Relaxed structures from a DFT study of Ga on Si's site in SiC (P63mc)

They can include metastable forms and reference structures, such as a clean host or a free molecule. Learned potentials proposed many of the starting structures, and made any amorphous part.

A periodic cell (C48GaSi47, charge -1), relaxed in r2SCAN:
96
Lattice="0 0 10.0772 9.2335 5.3309 0 0 10.6619 0" pbc="T T T"
Ga 0.001 0.001 0.007
C 1.537 2.665 1.886
C 4.616 2.665 1.885
C -0.001 5.331 1.885
C 3.077 5.331 1.888
C 6.156 5.33 1.886
C 1.539 7.997 1.886
C 4.616 7.997 1.885
C 7.696 7.996 1.886
C 3.076 10.661 1.886
C 6.155 10.661 1.888
C 7.693 13.329 1.886
C -0.001 0 2.015
Si 3.074 1.775 2.514
Si 1.537 4.44 2.514
Si 4.617 4.443 2.514
Si 7.698 4.445 2.534
Si 3.075 7.109 2.514
Si 6.157 7.106 2.514
Si 9.232 7.101 2.535
Si 1.532 9.776 2.534
Si 4.613 9.774 2.514
Si 7.693 9.771 2.514
Si 6.155 12.44 2.514
Si 9.231 12.442 2.514
C -0.001 1.79 4.431
C 3.075 1.776 4.412
C 1.539 4.447 4.409
C 4.613 4.441 4.409
C 7.683 4.436 4.431
C -0.001 7.11 4.412
C 3.081 7.106 4.408
C 6.157 7.107 4.411
C 1.549 9.767 4.431
C 4.62 9.771 4.409
C 7.695 9.778 4.409
C 6.151 12.437 4.409
Si 0 0 5.045
Si 1.538 2.671 5.04
Si 4.614 2.665 5.037
Si 0.001 5.334 5.036
Si 3.078 5.332 5.035
Si 6.151 5.328 5.04
Si 1.544 7.994 5.04
Si 4.619 7.996 5.036
Si 7.696 8.002 5.04
Si 3.082 10.658 5.04
Si 6.156 10.662 5.035
Si 7.689 13.325 5.04
C 0 0 6.936
C 1.542 2.674 6.919
C 4.616 2.665 6.925
C 0.001 5.332 6.925
C 3.078 5.331 6.922
C 6.148 5.33 6.919
C 1.544 7.99 6.919
C 4.617 7.996 6.924
C 7.692 8.005 6.919
C 3.087 10.66 6.919
C 6.156 10.662 6.922
C 7.69 13.321 6.919
Si 1.552 0.896 7.561
Si 0.001 3.553 7.557
Si 3.079 3.556 7.561
Si 6.159 3.555 7.556
Si 1.542 6.218 7.561
Si 4.616 6.22 7.561
Si 7.684 6.227 7.56
Si 0.001 8.871 7.56
Si 3.077 8.886 7.557
Si 6.156 8.887 7.561
Si 7.694 11.549 7.561
Si 4.62 11.55 7.561
C 1.641 0.947 9.411
C 7.598 6.278 9.411
C 0.002 8.772 9.412
C 0.001 3.551 9.451
C 3.091 3.57 9.454
C 6.161 3.557 9.45
C 1.547 6.201 9.454
C 4.6 6.224 9.454
C 3.075 8.888 9.451
C 6.144 8.9 9.454
C 7.69 11.534 9.454
C 4.638 11.554 9.454
Si 1.553 2.666 10.066
Si 4.622 2.668 10.071
Si 0 5.326 10.071
Si 3.079 5.332 10.076
Si 6.151 5.344 10.066
Si 1.532 7.985 10.066
Si 4.612 8 10.071
Si 7.681 7.996 10.066
Si 3.085 10.675 10.066
Si 6.156 10.662 10.075
Si 7.703 13.316 10.066

A periodic cell (C48GaSi47, atomic moments summing to 0.6 μB), relaxed in r2SCAN:
96
Lattice="0 0 10.0772 9.2335 5.3309 0 0 10.6619 0" pbc="T T T"
Si 4.625 2.67 -0.001
Si 3.083 5.335 0.004
Ga 0.016 10.669 0.015
Si 6.161 10.663 0.004
C 1.538 2.664 1.886
C 4.615 2.665 1.885
C 0 5.331 1.885
C 3.076 5.331 1.888
C 6.155 5.33 1.887
C 1.539 7.998 1.887
C 4.616 7.996 1.885
C 7.697 7.997 1.887
C 3.076 10.661 1.886
C 6.154 10.661 1.887
C 7.692 13.328 1.887
C 9.232 5.33 2.01
Si 0.003 1.774 2.538
Si 3.076 1.776 2.518
Si 1.539 4.441 2.517
Si 4.618 4.443 2.518
Si 7.698 4.445 2.536
Si 0 7.111 2.516
Si 3.078 7.11 2.517
Si 6.159 7.107 2.516
Si 1.536 9.777 2.538
Si 4.615 9.774 2.517
Si 7.696 9.774 2.518
Si 6.156 12.44 2.518
C 0 1.79 4.429
C 3.075 1.776 4.411
C 1.538 4.446 4.409
C 4.612 4.44 4.409
C 7.683 4.436 4.429
C -0.001 7.11 4.41
C 3.082 7.106 4.408
C 6.157 7.108 4.41
C 1.549 9.767 4.429
C 4.619 9.771 4.408
C 7.695 9.779 4.409
C 6.15 12.437 4.409
Si 1.538 2.671 5.04
Si 4.612 2.663 5.037
Si 0 5.333 5.037
Si 3.076 5.331 5.035
Si 6.149 5.328 5.038
Si 9.232 5.33 5.04
Si 1.542 7.994 5.037
Si 4.618 7.995 5.036
Si 7.694 8.002 5.037
Si 3.081 10.658 5.04
Si 6.154 10.661 5.035
Si 7.687 13.324 5.038
C 0 0.001 6.933
C 1.541 2.674 6.919
C 4.615 2.665 6.925
C -0.001 5.331 6.924
C 3.077 5.331 6.922
C 6.145 5.329 6.916
C 1.544 7.989 6.917
C 4.615 7.996 6.923
C 7.691 8.005 6.916
C 3.085 10.66 6.918
C 6.155 10.662 6.921
C 7.687 13.32 6.916
Si 1.549 0.895 7.558
Si 3.076 3.555 7.56
Si 6.154 3.554 7.555
Si 1.537 6.217 7.559
Si 4.612 6.22 7.559
Si 7.676 6.224 7.553
Si 3.074 8.886 7.556
Si 6.152 8.885 7.558
Si 9.232 8.882 7.556
Si 4.616 11.549 7.56
Si 7.691 11.547 7.56
Si 9.227 14.199 7.553
C 1.638 0.946 9.408
C 0.005 3.552 9.449
C 6.16 3.556 9.447
C 7.593 6.275 9.405
C 3.078 8.889 9.449
C 9.23 14.101 9.405
C 3.09 3.57 9.452
C 1.544 6.207 9.451
C 4.601 6.225 9.451
C 6.147 8.895 9.45
C 7.69 11.533 9.452
C 4.636 11.552 9.451
Si 1.558 2.669 10.072
Si 0.002 5.329 10.076
Si 6.151 5.34 10.074
Si 1.542 7.993 10.075
Si 4.617 7.999 10.076
Si 7.695 8.001 10.075
Si 3.091 10.675 10.072
Si 7.701 13.316 10.074

A periodic cell (C48GaSi47, charge -1), relaxed in r2SCAN:
96
Lattice="0 0 10.0772 9.2335 5.3309 0 0 10.6619 0" pbc="T T T"
Si 1.552 2.674 0.008
Si 4.621 2.67 0.003
Si -0.001 5.325 0.003
Si 3.085 5.332 0.002
Si 6.163 5.334 0.003
Si 1.536 7.989 0.002
Si 4.613 8.002 0.002
Si 7.681 8.005 0.008
Si 0 10.646 0.009
Si 3.072 10.664 0.004
Si 6.147 10.663 0.003
Si 7.697 13.321 0.002
C 1.626 2.715 1.852
C 3.09 5.343 1.889
C 6.162 5.335 1.889
C 1.543 7.976 1.889
C 4.6 8.001 1.889
C 7.608 8.046 1.852
C 0 10.56 1.853
C 3.07 10.664 1.89
C 6.141 10.673 1.89
C 9.232 10.654 1.889
C 4.633 13.331 1.889
C 7.689 13.308 1.888
Ga -0.001 1.776 2.522
Si 3.078 1.792 2.508
Si 1.553 4.435 2.507
Si 4.623 4.446 2.513
Si 3.076 7.107 2.512
Si 6.153 7.125 2.507
Si 1.523 9.76 2.509
Si 4.606 9.777 2.514
Si 7.677 9.765 2.508
Si 6.152 12.437 2.512
Si 9.231 12.429 2.514
Si 7.706 15.092 2.506
C 3.075 1.778 4.411
C 1.54 4.438 4.411
C 4.617 4.442 4.41
C 7.696 4.442 4.409
C -0.001 7.105 4.411
C 3.078 7.108 4.409
C 6.157 7.11 4.41
C 1.534 9.772 4.412
C 4.614 9.775 4.412
C 7.692 9.771 4.411
C 6.154 12.439 4.409
C 9.232 7.105 4.523
Si 4.614 2.664 5.033
Si 0 5.325 5.031
Si 3.076 5.33 5.033
Si 6.159 5.334 5.031
Si 1.539 7.997 5.033
Si 4.619 7.996 5.033
Si 3.072 10.664 5.032
Si 6.157 10.661 5.033
Si 7.695 13.329 5.032
Si -0.001 0.009 5.053
Si 1.529 2.658 5.052
Si 7.704 7.991 5.051
C 1.551 2.672 6.943
C 4.62 2.668 6.921
C -0.001 5.328 6.923
C 3.083 5.334 6.921
C 6.16 5.333 6.923
C 1.538 7.99 6.922
C 4.614 7.999 6.922
C 7.684 8.003 6.942
C 0 10.647 6.944
C 3.074 10.661 6.924
C 6.15 10.665 6.922
C 7.693 13.322 6.921
Si 1.537 0.89 7.567
Si 0.002 3.552 7.566
Si 3.086 3.56 7.561
Si 6.159 3.556 7.555
Si 1.541 6.214 7.556
Si 4.622 6.223 7.555
Si 7.699 6.222 7.566
Si 0 8.874 7.561
Si 3.074 8.884 7.556
Si 6.15 8.89 7.56
Si 7.693 11.546 7.555
Si 4.613 11.554 7.555
C 3.094 3.562 9.442
C 0.001 8.869 9.442
C 6.143 8.894 9.441
C 1.539 0.89 9.458
C 0.001 3.553 9.457
C 1.543 6.214 9.451
C 4.623 6.225 9.451
C 7.698 6.221 9.457
C 3.073 8.885 9.451
C 7.692 11.545 9.451
C 4.613 11.556 9.45
C 6.162 14.217 9.45

A periodic cell (C92GaSi91, charge -1), relaxed in r2SCAN:
184
Lattice="1.5389 7.9964 10.0772 10.7724 7.9964 0 -9.2335 10.6619 0" pbc="T T T"
Si -1.552 2.673 0.009
Si 1.552 2.672 0.009
Si -3.083 5.331 0.003
Si 0 5.325 0.007
Si 3.083 5.33 0.003
Si 6.16 5.333 0.003
Si -4.621 7.997 0.003
Si -1.541 7.992 0.006
Si 1.538 7.991 0.006
Si 4.62 7.997 0.003
Si 7.7 7.998 0.006
Si -6.161 10.664 0.006
Si -3.081 10.66 0.005
Si -0.003 10.657 0.006
Si 3.075 10.659 0.005
Si 6.153 10.664 0.003
Si -4.614 13.33 0.005
Si -1.539 13.325 0.006
Si 1.539 13.323 0.004
Si 4.615 13.325 0.004
Si 0.002 15.988 0.004
Si 3.076 15.989 0.004
Si 1.539 18.642 0.009
C 1.632 2.719 1.855
C 0 5.328 1.892
C 3.091 5.348 1.89
C -4.622 8 1.891
C -1.541 7.994 1.893
C 1.54 7.994 1.894
C 4.62 8.002 1.891
C 7.698 7.997 1.891
C -6.159 10.664 1.892
C -3.08 10.658 1.894
C -0.003 10.658 1.895
C 3.07 10.658 1.894
C 6.135 10.662 1.89
C 9.141 10.715 1.854
C -4.595 13.328 1.892
C -1.535 13.319 1.894
C 1.54 13.32 1.893
C 4.616 13.32 1.892
C 7.682 13.345 1.89
C -3.072 15.995 1.891
C -0.008 15.972 1.892
C 3.086 15.973 1.892
C 1.539 18.551 1.855
Si -1.554 4.439 2.513
Si 1.555 4.439 2.513
Si -3.085 7.112 2.52
Si -0.001 7.099 2.521
Si 3.086 7.111 2.521
Si 6.163 7.112 2.52
Si -4.627 9.776 2.519
Si -1.543 9.769 2.522
Si 1.535 9.769 2.524
Si 4.612 9.776 2.521
Si 7.691 9.786 2.513
Ga 10.773 9.773 2.525
Si -3.072 12.437 2.521
Si 0.002 12.435 2.524
Si 3.078 12.435 2.523
Si 6.155 12.437 2.52
Si -6.151 12.453 2.514
Si -4.611 15.106 2.518
Si -1.538 15.097 2.521
Si 1.539 15.1 2.521
Si 4.616 15.097 2.52
Si 0.011 17.758 2.514
Si 3.068 17.758 2.514
C 1.54 4.439 4.415
C 0 7.106 4.415
C 3.078 7.107 4.416
C -4.619 9.772 4.415
C -1.539 9.772 4.417
C 1.538 9.771 4.418
C 4.615 9.773 4.417
C 7.695 9.773 4.415
C -6.157 12.439 4.416
C -3.077 12.437 4.416
C 0 12.437 4.419
C 3.078 12.437 4.419
C 6.155 12.437 4.416
C 9.231 12.436 4.414
C -4.616 15.103 4.415
C -1.54 15.103 4.416
C 1.538 15.102 4.419
C 4.617 15.103 4.416
C 7.694 15.104 4.416
C -3.079 17.769 4.416
C 0.001 17.769 4.417
C 3.075 17.768 4.417
C 1.538 20.434 4.53
Si -0.001 5.322 5.032
Si -1.539 7.994 5.04
Si 1.538 7.993 5.042
Si 4.616 7.995 5.041
Si -3.082 10.66 5.038
Si 0 10.66 5.044
Si 3.078 10.659 5.044
Si 6.161 10.658 5.038
Si -4.623 13.325 5.038
Si -1.541 13.328 5.04
Si 1.539 13.327 5.043
Si 4.618 13.327 5.039
Si 7.698 13.323 5.038
Si -6.159 15.987 5.037
Si -3.08 15.993 5.038
Si 0 15.997 5.039
Si 3.076 15.997 5.039
Si 6.155 15.992 5.039
Si -1.535 18.66 5.034
Si 4.61 18.66 5.034
Si 9.241 10.656 5.054
Si 1.538 18.666 5.055
Si 3.069 21.318 5.054
C 1.539 7.994 6.929
C -3.08 10.66 6.924
C -0.002 10.662 6.93
C 3.078 10.662 6.93
C 6.158 10.661 6.926
C -4.617 13.326 6.929
C -1.54 13.328 6.926
C 1.539 13.326 6.931
C 4.619 13.327 6.925
C 7.695 13.327 6.929
C 10.771 13.324 6.923
C -6.154 15.989 6.926
C -3.079 15.992 6.928
C 0 15.991 6.931
C 3.077 15.991 6.931
C 6.156 15.993 6.928
C 9.234 15.993 6.928
C -4.617 18.658 6.929
C -1.54 18.657 6.929
C 4.615 18.657 6.928
C -0.009 21.327 6.948
C 3.087 21.327 6.948
C 1.537 18.645 6.95
Si 0.001 8.884 7.567
Si 3.077 8.884 7.567
Si 1.539 11.549 7.568
Si -1.545 11.552 7.557
Si 4.622 11.551 7.557
Si 7.694 11.55 7.568
Si -3.079 14.215 7.559
Si -0.001 14.214 7.561
Si 3.08 14.214 7.56
Si 6.158 14.216 7.559
Si 9.236 14.214 7.559
Si -7.695 16.874 7.556
Si -4.62 16.881 7.56
Si -1.54 16.881 7.56
Si 1.538 16.877 7.569
Si 4.616 16.881 7.56
Si 7.696 16.881 7.56
Si -3.078 19.547 7.561
Si -0.001 19.545 7.565
Si 3.076 19.545 7.565
Si 6.154 19.545 7.559
Si 1.538 22.21 7.564
Si 4.618 22.211 7.567
C -1.552 11.557 9.439
C 4.629 11.556 9.439
C 3.078 24.863 9.438
C 3.077 8.885 9.457
C 1.539 11.549 9.457
C -3.082 14.217 9.453
C -0.001 14.214 9.455
C 3.079 14.214 9.455
C 6.16 14.219 9.453
C 9.237 14.216 9.454
C -4.619 16.881 9.454
C -1.54 16.88 9.456
C 1.538 16.874 9.463
C 4.615 16.879 9.456
C 7.695 16.882 9.454
C 10.774 16.882 9.456
C -3.077 19.547 9.456
C -0.002 19.543 9.461
C 3.076 19.541 9.46
C 6.15 19.545 9.454
C -1.537 22.214 9.46
C 1.539 22.207 9.458
C 4.618 22.208 9.459

A periodic cell (C48GaSi47, charge -1), relaxed in HSE06:
96
Lattice="0 0 10.0772 9.2335 5.3309 0 0 10.6619 0" pbc="T T T"
Si 1.554 2.673 0.007
Si 0.001 5.323 0.003
Si 3.082 5.331 0
Si 6.16 5.334 0.003
Si 1.538 7.991 -0.001
Si 4.613 8 -0.001
Si 7.679 8.004 0.007
Si 0 10.645 0.005
Si 3.072 10.667 0.001
Si 7.698 13.322 0
C 1.631 2.719 1.854
C 3.09 5.344 1.887
C 6.159 5.331 1.888
C 1.543 7.977 1.887
C 4.596 8.001 1.886
C 7.6 8.049 1.854
C 3.073 10.665 1.887
C 6.139 10.676 1.886
C 9.231 10.656 1.889
C 4.637 13.331 1.886
C 7.69 13.31 1.887
C 9.232 15.886 1.852
Si 3.083 1.792 2.51
Si 1.553 4.44 2.51
Si 4.62 4.444 2.517
Si 3.075 7.106 2.517
Si 6.146 7.121 2.51
Ga 9.231 7.107 2.523
Si 1.527 9.761 2.508
Si 4.607 9.777 2.515
Si 7.675 9.77 2.51
Si 6.155 12.438 2.518
Si 9.232 12.429 2.516
Si 7.703 15.092 2.512
C 3.077 1.78 4.413
C 1.539 4.441 4.413
C 4.618 4.443 4.414
C 3.075 7.107 4.414
C 6.154 7.11 4.413
C 1.536 9.773 4.411
C 4.614 9.773 4.412
C 7.691 9.769 4.413
C 6.156 12.437 4.414
C 9.232 12.437 4.413
C 7.698 15.103 4.415
C 0 1.779 4.529
Si 4.616 2.664 5.032
Si 3.076 5.328 5.032
Si 6.161 5.333 5.031
Si 1.538 7.999 5.032
Si 4.617 7.995 5.032
Si 3.074 10.664 5.03
Si 6.155 10.659 5.032
Si 9.232 10.657 5.031
Si 7.695 13.328 5.034
Si 0.001 0.009 5.051
Si 1.533 2.662 5.054
Si 7.701 7.991 5.054
C 1.548 2.671 6.945
C 0.001 5.327 6.924
C 3.078 5.331 6.922
C 6.155 5.33 6.924
C 1.541 7.995 6.921
C 4.613 7.995 6.921
C 7.682 8.001 6.945
C 0 10.651 6.943
C 3.078 10.665 6.923
C 6.156 10.663 6.921
C 4.621 13.326 6.922
C 7.696 13.324 6.923
Si 1.539 0.889 7.565
Si 3.087 3.556 7.558
Si 1.54 6.219 7.554
Si 4.617 6.22 7.555
Si 7.696 6.219 7.565
Si 0.003 8.878 7.558
Si 3.078 8.887 7.554
Si 6.147 8.889 7.559
Si 9.232 8.882 7.566
Si 7.696 11.548 7.555
Si 4.619 11.551 7.555
Si 6.16 14.215 7.555
C 3.093 3.563 9.439
C 1.541 6.216 9.449
C 4.619 6.223 9.449
C 0.002 8.868 9.439
C 3.075 8.887 9.449
C 6.142 8.893 9.441
C 7.697 11.547 9.45
C 1.538 0.89 9.456
C 0.001 3.551 9.457
C 7.696 6.22 9.457
C 4.616 11.554 9.45
C 6.162 14.217 9.45
Si 4.62 2.67 10.076
Si 6.152 10.662 10.076

A periodic cell (C48GaSi47, net moment 1 μB), relaxed in HSE06:
96
Lattice="0 0 10.0772 9.2335 5.3309 0 0 10.6619 0" pbc="T T T"
Si 1.557 2.675 0.001
Si 0.002 5.328 0
Si 6.16 5.335 -0.001
Si 3.074 10.667 0.001
Si 7.698 13.324 -0.001
C 7.593 8.039 1.842
C 9.219 15.887 1.842
C 1.624 2.714 1.851
C 0.002 5.324 1.888
C 3.086 5.345 1.885
C 6.154 5.331 1.887
C 1.535 7.985 1.885
C 4.597 8.003 1.887
C 3.072 10.668 1.889
C 6.144 10.663 1.886
C 4.632 13.327 1.887
C 7.689 13.304 1.885
Ga 0.014 1.787 2.534
Si 3.087 1.796 2.517
Si 1.558 4.446 2.517
Si 4.622 4.445 2.52
Si -0.001 7.105 2.52
Si 3.08 7.112 2.523
Si 6.144 7.116 2.517
Si 1.534 9.778 2.522
Si 4.61 9.777 2.521
Si 7.693 9.778 2.522
Si 6.158 12.439 2.522
Si 7.698 15.095 2.518
C 3.077 1.782 4.415
C 1.541 4.442 4.412
C 4.617 4.444 4.412
C 7.695 4.443 4.412
C 3.077 7.11 4.411
C 6.154 7.112 4.413
C 1.534 9.776 4.414
C 4.612 9.776 4.413
C 7.694 9.772 4.414
C 6.154 12.438 4.412
C 9.232 12.437 4.412
C 0.002 1.778 4.521
Si 4.614 2.666 5.038
Si 0.001 5.326 5.037
Si 3.076 5.33 5.037
Si 6.156 5.334 5.035
Si 1.536 7.997 5.036
Si 4.615 7.998 5.037
Si 3.072 10.667 5.037
Si 6.153 10.661 5.037
Si 7.692 13.327 5.036
Si 1.533 2.664 5.058
Si 9.228 5.339 5.057
Si 7.697 7.992 5.056
C 1.551 2.672 6.945
C 4.621 2.668 6.923
C 0 5.328 6.925
C 3.081 5.335 6.923
C 6.156 5.333 6.923
C 1.539 7.993 6.922
C 4.612 8 6.923
C 7.685 8.003 6.942
C 0 10.649 6.941
C 3.076 10.664 6.926
C 6.152 10.665 6.924
C 7.693 13.323 6.921
Si 1.538 0.891 7.563
Si 0.002 3.552 7.563
Si 3.086 3.56 7.56
Si 6.159 3.556 7.554
Si 1.539 6.217 7.554
Si 4.618 6.224 7.555
Si 7.694 6.22 7.56
Si 3.074 8.887 7.554
Si 6.147 8.889 7.557
Si 7.695 11.547 7.554
Si 4.614 11.554 7.556
Si 9.231 14.206 7.554
C 3.094 3.565 9.442
C 0 8.867 9.436
C 3.073 8.889 9.449
C 6.143 8.895 9.44
C 7.695 11.546 9.45
C 6.163 14.218 9.449
C 1.54 0.89 9.455
C 0.003 3.553 9.456
C 1.542 6.217 9.45
C 4.622 6.227 9.45
C 7.695 6.22 9.451
C 4.615 11.555 9.452
Si 4.623 2.672 10.076
Si 3.086 5.335 10.075
Si 1.538 7.996 10.074
Si 4.613 8.003 10.075
Si 7.684 8.004 10.069
Si 0.001 10.65 10.071
Si 6.153 10.665 10.075

A periodic cell (C48GaSi47, charge -1), relaxed in DD-RSH-CAM:
96
Lattice="0 0 10.0772 9.2335 5.3309 0 0 10.6619 0" pbc="T T T"
Si 1.555 2.674 0.006
Si 0.001 5.323 0.002
Si 3.082 5.331 -0.001
Si 6.16 5.334 0.002
Si 7.678 8.005 0.007
Si 0 10.644 0.005
Si 3.072 10.667 0.001
Si 7.698 13.322 -0.001
C 1.635 2.721 1.853
C 3.091 5.344 1.887
C 6.159 5.332 1.889
C 1.543 7.976 1.886
C 4.595 8.002 1.886
C 7.595 8.051 1.852
C 3.072 10.665 1.887
C 6.138 10.677 1.886
C 9.231 10.655 1.889
C 4.638 13.331 1.886
C 7.69 13.309 1.887
C 9.232 15.881 1.85
Si 3.084 1.792 2.51
Si 1.554 4.441 2.51
Si 4.621 4.445 2.517
Si 3.075 7.106 2.517
Si 6.144 7.121 2.51
Ga 9.231 7.107 2.523
Si 1.527 9.759 2.508
Si 4.607 9.777 2.515
Si 7.674 9.771 2.509
Si 6.155 12.438 2.518
Si 9.232 12.429 2.515
Si 7.703 15.09 2.512
C 3.076 1.78 4.413
C 1.539 4.441 4.413
C 4.618 4.443 4.414
C 3.075 7.107 4.414
C 6.155 7.11 4.413
C 1.536 9.773 4.411
C 4.613 9.773 4.412
C 7.691 9.769 4.413
C 6.156 12.437 4.414
C 9.232 12.436 4.413
C 7.698 15.103 4.415
C 0 1.779 4.535
Si 4.616 2.664 5.032
Si 3.077 5.329 5.032
Si 6.161 5.333 5.03
Si 1.538 7.999 5.032
Si 4.617 7.996 5.032
Si 3.074 10.665 5.03
Si 6.155 10.659 5.032
Si 9.232 10.656 5.03
Si 7.695 13.328 5.033
Si 0.001 0.009 5.053
Si 1.533 2.662 5.055
Si 7.7 7.991 5.055
C 1.549 2.671 6.946
C 0.001 5.327 6.924
C 3.078 5.331 6.921
C 6.155 5.33 6.924
C 1.542 7.995 6.921
C 4.613 7.995 6.921
C 7.681 8.001 6.946
C 0 10.651 6.944
C 3.078 10.665 6.923
C 6.156 10.663 6.921
C 4.621 13.326 6.921
C 7.696 13.324 6.922
Si 1.539 0.889 7.565
Si 3.087 3.556 7.558
Si 1.54 6.219 7.554
Si 4.617 6.22 7.554
Si 7.696 6.219 7.566
Si 0.003 8.878 7.558
Si 3.078 8.887 7.554
Si 6.146 8.889 7.559
Si 9.232 8.882 7.567
Si 7.696 11.548 7.554
Si 4.619 11.551 7.555
Si 6.16 14.215 7.555
C 3.094 3.563 9.439
C 1.541 6.215 9.449
C 4.62 6.223 9.449
C 0.002 8.867 9.439
C 3.075 8.888 9.449
C 6.141 8.894 9.44
C 7.697 11.546 9.45
C 1.538 0.89 9.456
C 0.001 3.55 9.458
C 7.696 6.22 9.457
C 4.616 11.554 9.45
C 6.163 14.217 9.45
Si 4.62 2.67 10.075
Si 1.538 7.991 10.076
Si 4.612 8 10.076
Si 6.152 10.663 10.075

A periodic cell (C48GaSi47, net moment 1 μB), relaxed in DD-RSH-CAM:
96
Lattice="0 0 10.0772 9.2335 5.3309 0 0 10.6619 0" pbc="T T T"
Si 1.557 2.676 0.001
Si 0.002 5.329 0
Si 3.074 10.668 0.001
C 1.629 2.715 1.849
C 7.589 8.039 1.839
C 9.22 15.875 1.838
C 0.002 5.324 1.888
C 3.085 5.345 1.885
C 6.154 5.331 1.887
C 1.535 7.985 1.885
C 4.596 8.003 1.887
C 3.073 10.668 1.889
C 6.144 10.663 1.885
C 4.634 13.326 1.887
C 7.688 13.303 1.886
Ga 0.014 1.794 2.536
Si 3.088 1.796 2.517
Si 1.558 4.446 2.517
Si 4.622 4.444 2.52
Si 3.081 7.112 2.523
Si 6.143 7.116 2.516
Si 1.538 9.779 2.524
Si 4.61 9.776 2.521
Si 7.691 9.778 2.521
Si 6.157 12.438 2.522
Si 9.232 12.437 2.52
Si 7.695 15.094 2.519
C 3.077 1.781 4.415
C 1.54 4.441 4.412
C 4.618 4.444 4.412
C 7.696 4.442 4.412
C 3.077 7.11 4.412
C 6.154 7.112 4.413
C 1.535 9.776 4.415
C 4.612 9.775 4.413
C 7.694 9.771 4.414
C 6.155 12.437 4.412
C 9.232 12.437 4.412
C 0.003 1.777 4.526
Si 4.615 2.666 5.038
Si 0.001 5.326 5.036
Si 3.076 5.33 5.037
Si 6.156 5.334 5.035
Si 1.536 7.997 5.036
Si 4.615 7.998 5.037
Si 3.074 10.667 5.038
Si 6.154 10.66 5.037
Si 7.693 13.327 5.035
Si 1.534 2.663 5.059
Si 9.229 5.338 5.058
Si 7.697 7.992 5.057
C 1.551 2.673 6.946
C 4.621 2.668 6.923
C 0 5.328 6.925
C 3.081 5.335 6.923
C 6.156 5.333 6.923
C 1.54 7.993 6.922
C 4.612 8 6.923
C 7.684 8.003 6.943
C 0 10.649 6.942
C 3.077 10.665 6.926
C 6.153 10.665 6.923
C 7.693 13.323 6.921
Si 1.539 0.891 7.562
Si 0.002 3.553 7.563
Si 3.087 3.56 7.56
Si 6.159 3.555 7.554
Si 1.539 6.218 7.554
Si 4.618 6.224 7.555
Si 7.694 6.22 7.559
Si 3.074 8.887 7.554
Si 6.146 8.89 7.557
Si 7.695 11.548 7.554
Si 4.615 11.554 7.556
Si 9.232 14.206 7.553
C 3.094 3.565 9.442
C 0 8.867 9.436
C 3.073 8.889 9.45
C 6.142 8.896 9.439
C 6.163 14.219 9.449
C 1.539 0.891 9.454
C 0.003 3.554 9.456
C 1.542 6.219 9.451
C 4.622 6.227 9.451
C 7.695 6.221 9.45
C 7.695 11.547 9.45
C 4.615 11.556 9.452
Si 4.622 2.672 10.076
Si 3.085 5.336 10.075
Si 6.16 5.335 10.076
Si 1.538 7.998 10.074
Si 4.613 8.004 10.075
Si 7.682 8.005 10.068
Si 0 10.651 10.066
Si 6.152 10.666 10.074
Si 7.698 13.325 10.076
